Relaxed structures from a DFT study of the aqueous cleavage of the Hf-N bond of Hf(NH2)3-NHHf(NH2)3 (a cluster model of a nitrogen-rich nitride of Hf) by H2O2 (keeping its O-O bond); 3 further explicit waters

They can include metastable forms and fragments. Learned potentials proposed many of the starting structures.

The reactants' complex (21 H, 2 Hf, 7 N and 5 O atoms, singlet), relaxed in B3LYP-D4 in a continuum of water:
35
pbc="F F F"
N -1.217 -2.142 0.51
Hf -0.066 -0.465 1.9
N 1.641 -1.213 0.405
N 0.842 -2.358 3.028
N -1.048 0.912 0.39
Hf 0.091 1.726 -1.42
N 1.271 2.71 0.348
N 0.117 3.447 -2.588
N -1.616 0.651 -2.565
O 0.539 -1.881 -2.854
O -0.831 -1.992 -2.311
O 1.078 0.853 2.59
O -1.633 -0.613 3.202
O 1.422 0.557 -1.992
H -1.01 -2.079 -0.515
H -1.013 -3.107 0.783
H 1.649 -0.626 -0.448
H 2.567 -1.124 0.829
H 0.615 -2.32 4.026
H 0.473 -3.251 2.688
H 1.861 -2.428 2.967
H 0.851 3.593 0.652
H 0.848 -0.991 -2.532
H -0.486 4.262 -2.463
H -1.935 0.494 0.094
H -2.565 0.831 -2.226
H -1.427 -0.388 -2.485
H -1.617 0.882 -3.562
H 1.556 -2.182 0.09
H 1.31 2.09 1.185
H -1.68 -0.103 4.021
H 2.234 2.93 0.08
H 0.734 3.636 -3.379
H -1.324 1.731 0.947
H -2.232 -2.04 0.605

The products' complex (21 H, 2 Hf, 7 N and 5 O atoms, singlet), relaxed in B3LYP-D4 in a continuum of water:
35
pbc="F F F"
N 3.531 -1.098 -1.015
Hf 1.617 -0.974 0.442
N 1.398 1.175 -0.855
N 3.298 0.36 1.562
N 0.385 -1.697 -1.153
Hf -2.537 1.055 0.233
N -2.934 0.087 2.35
N -2.196 0.965 -2.107
N -2.437 -1.245 -0.252
O -1.096 2.543 -0.012
O -1.279 2.217 1.434
O 2.036 -2.598 1.3
O 0.272 -0.155 1.76
O -4.238 1.802 0.107
H 3.413 -1.883 -1.662
H 4.414 -1.263 -0.524
H 0.537 1.673 -0.575
H 1.316 1 -1.859
H 2.946 0.667 2.473
H 4.16 -0.16 1.749
H 3.579 1.21 1.064
H -3.713 -0.577 2.39
H -2.098 -0.41 2.675
H -1.292 0.556 -2.359
H 0.232 -1.177 -2.02
H -1.452 -1.462 -0.545
H -3.042 -1.527 -1.028
H 2.166 1.842 -0.75
H -2.199 1.913 -2.493
H -2.656 -1.878 0.522
H 0.336 -2.688 -1.392
H -3.131 0.811 3.047
H -2.908 0.44 -2.622
H -0.107 0.745 1.714
H 3.676 -0.269 -1.598

An intermediate (21 H, 2 Hf, 7 N and 5 O atoms, singlet), relaxed in B3LYP-D4 in a continuum of water:
35
pbc="F F F"
N -0.052 3.089 0.779
Hf -0.737 1.634 -1.144
N -2.151 0.947 0.604
N -2.521 3.205 -1.313
N 0.932 0.37 -0.342
Hf 0.642 -1.656 0.697
N 2.611 -2.52 -0.646
N 2.251 -1.466 2.059
N 0.397 -3.981 1.216
O -0.088 -2.339 -1.217
O -1.516 -2.002 -1.272
O -1.43 0.377 -2.364
O 0.345 2.893 -2.332
O -0.779 -1.171 1.851
H -0.699 3.856 0.983
H 0.856 3.527 0.603
H -3.032 0.575 0.242
H -1.686 0.163 1.126
H -2.443 4.004 -0.676
H -2.552 3.599 -2.258
H -3.442 2.793 -1.143
H 3.118 -3.281 -0.188
H -1.507 -1.09 -1.718
H 2.149 -1.163 3.029
H 1.506 0.153 -1.165
H 1.093 -4.577 0.761
H -0.518 -4.333 0.919
H 0.469 -4.167 2.22
H -2.402 1.663 1.29
H 2.329 -2.87 -1.565
H 0.722 3.732 -2.037
H 3.3 -1.783 -0.817
H 3.238 -1.676 1.906
H 1.545 0.929 0.258
H 0.05 2.568 1.654

An intermediate (21 H, 2 Hf, 7 N and 5 O atoms, singlet), relaxed in B3LYP-D4 in a continuum of water:
35
pbc="F F F"
N -2.048 2.366 -0.401
Hf -2.069 0.117 0.726
N -1.952 1.298 2.777
N -2.169 -0.444 -1.52
N 0.139 0.616 0.669
Hf 1.619 -0.077 -0.972
N 3.037 -1.745 -1.941
N 0.774 -2.187 -0.138
N 3.112 -0.51 1.009
O 2.249 1.92 -0.839
O 3.209 1.105 -1.649
O -1.818 -1.64 1.332
O -4.104 0.405 0.868
O 0.414 -0.099 -2.447
H -1.903 3.137 0.257
H -2.92 2.574 -0.894
H -2.011 2.313 2.645
H -2.724 1.047 3.401
H -2.455 -1.415 -1.665
H -2.813 0.133 -2.065
H -1.205 -0.333 -1.944
H 3.657 -1.317 -2.634
H 2.514 -2.474 -2.433
H 1.436 -2.718 0.433
H 0.306 1.622 0.755
H 3.946 -1.063 0.795
H 2.666 -0.968 1.808
H -1.087 1.127 3.296
H -0.086 -2.074 0.427
H 3.452 0.392 1.352
H 0.52 0.223 1.536
H 3.645 -2.229 -1.275
H 0.521 -2.798 -0.918
H -4.552 1.252 0.745
H -1.3 2.443 -1.096

An intermediate (21 H, 2 Hf, 7 N and 5 O atoms, singlet), relaxed in B3LYP-D4 in a continuum of water:
35
pbc="F F F"
N -2.208 -1.739 3.138
Hf -1.198 0.005 1.855
N -1.769 -1.49 -0.048
N 0.517 -1.633 1.942
N -0.209 1.089 0.148
Hf 1.619 0.463 -1.135
N 1.798 2.89 -1.285
N 0.071 1.025 -2.927
N 0.833 -1.452 -1.682
O 2.639 -0.648 0.303
O 2.81 0.817 0.538
O -3.095 0.75 1.608
O -0.48 0.959 3.298
O 3.089 0.575 -2.584
H -2.58 -2.504 2.568
H -1.573 -2.169 3.816
H -2.02 -2.457 0.173
H -0.932 -1.525 -0.664
H 0.268 -2.549 1.562
H 0.84 -1.795 2.898
H 1.338 -1.3 1.396
H 0.919 3.4 -1.161
H 2.432 3.237 -0.56
H 0.45 0.701 -3.821
H -0.979 1.273 -0.504
H 1.175 -2.327 -1.283
H 0.391 -1.678 -2.574
H -2.538 -1.117 -0.61
H -0.836 0.562 -2.818
H -3.448 1.413 2.215
H 0.014 2.01 0.538
H 2.185 3.203 -2.178
H -0.131 2.021 -3.05
H 3.607 1.365 -2.786
H -2.999 -1.373 3.676

A reactant or product on its own (7 H, 1 Hf, 3 N and 2 O atoms, singlet), relaxed in B3LYP-D4 in a continuum of water:
13
pbc="F F F"
N -1.789 1.231 0.096
Hf -0.206 -0.095 0.045
N 1.218 0.71 1.308
N 0.519 0.014 -1.872
O -1.01 -1.989 0.41
O 0.35 -2.19 0.948
H -2.184 1.754 -0.686
H -2.329 1.451 0.935
H 1.342 1.703 1.511
H 1.879 0.176 1.875
H 0.06 -0.439 -2.665
H 1.377 0.457 -2.2
H 0.772 -2.783 0.297
